Relaxed crystal structures

KMn2O4 (P-1), relaxed in r2SCAN+U:
{"group": "P-1", "cell": {"a": 2.981, "b": 5.064, "c": 6.5, "alpha": 104.94, "beta": 91.24, "gamma": 93.47}, "sites": [["K", "1a", 0, 0, 0], ["Mn", "1f", 0.5, 0, 0.5], ["Mn", "1g", 0, 0.5, 0.5], ["O", "2i", 0.0251, 0.2081, 0.6545], ["O", "2i", 0.4653, 0.7407, 0.6638]]}

MnSnO4 (P21/c), relaxed in r2SCAN+U:
{"group": "P2_1/c", "cell": {"a": 6.127, "b": 4.609, "c": 5.474, "beta": 124.2}, "sites": [["Mn", "2a", 0, 0, 0], ["Sn", "2b", 0.5, 0, 0], ["O", "4e", 0.1378, 0.2914, 0.3084], ["O", "4e", 0.6637, 0.3296, 0.2963]]}

MnSnO4 (Cmmm), relaxed in r2SCAN+U:
{"group": "Cmmm", "cell": {"a": 6.43, "b": 6.528, "c": 3.058}, "sites": [["Mn", "2a", 0, 0, 0], ["Sn", "2c", 0.5, 0, 0.5], ["O", "4g", 0.2936, 0, 0], ["O", "4j", 0, 0.1817, 0.5]]}

MnSnO4 (P2/c), relaxed in r2SCAN+U:
{"group": "P2/c", "cell": {"a": 4.531, "b": 5.539, "c": 5.01, "beta": 87.53}, "sites": [["Mn", "2f", 0.5, 0.6444, 0.25], ["Sn", "2e", 0, 0.1696, 0.25], ["O", "4g", 0.2434, 0.1212, 0.9055], ["O", "4g", 0.2786, 0.4, 0.4371]]}

MnHfO4 (P2/c), relaxed in r2SCAN+U:
{"group": "P2/c", "cell": {"a": 4.744, "b": 5.22, "c": 5.016, "beta": 82.12}, "sites": [["Mn", "2f", 0.5, 0.6629, 0.25], ["Hf", "2e", 0, 0.2133, 0.25], ["O", "4g", 0.241, 0.0967, 0.9016], ["O", "4g", 0.2699, 0.4175, 0.4758]]}

MnWO5 (P-1), relaxed in r2SCAN+U:
{"group": "P-1", "cell": {"a": 6.594, "b": 4.659, "c": 5.214, "alpha": 89.75, "beta": 102.24, "gamma": 110.18}, "sites": [["W", "2i", 0.2553, 0.3839, 0.2866], ["Mn", "2i", 0.3072, 0.9018, 0.793], ["O", "2i", -0.0138, 0.0939, 0.2451], ["O", "2i", 0.2216, 0.5494, 0.9733], ["O", "2i", 0.2096, 0.6722, 0.4739], ["O", "2i", 0.4057, 0.2737, 0.6222], ["O", "2i", 0.406, 0.1235, 0.1304]]}

MnNbO4 (P-1), relaxed in r2SCAN+U:
{"group": "P-1", "cell": {"a": 4.687, "b": 5.709, "c": 4.997, "alpha": 92.63, "beta": 91.3, "gamma": 85.16}, "sites": [["Mn", "2i", 0.4979, 0.6556, 0.2444], ["Nb", "2i", 0.0232, 0.1722, 0.2531], ["O", "2i", 0.2686, 0.3682, 0.4372], ["O", "2i", 0.225, 0.8788, 0.4181], ["O", "2i", 0.7262, 0.3876, 0.0825], ["O", "2i", 0.7792, 0.8957, 0.0654]]}

MnSnO4 (P21212), relaxed in r2SCAN+U:
{"group": "P2_12_12", "cell": {"a": 5.046, "b": 4.513, "c": 5.533}, "sites": [["Mn", "2a", 0, 0, 0.9083], ["Sn", "2b", 0, 0.5, 0.4024], ["O", "4c", 0.1828, 0.2574, 0.1283], ["O", "4c", 0.3411, 0.723, 0.3476]]}

MnGeO4 (P21/c), relaxed in r2SCAN+U:
{"group": "P2_1/c", "cell": {"a": 5.776, "b": 4.399, "c": 5.259, "beta": 123.24}, "sites": [["Mn", "2a", 0, 0, 0], ["Ge", "2b", 0.5, 0, 0], ["O", "4e", 0.1547, 0.3063, 0.3054], ["O", "4e", 0.6511, 0.3066, 0.3061]]}
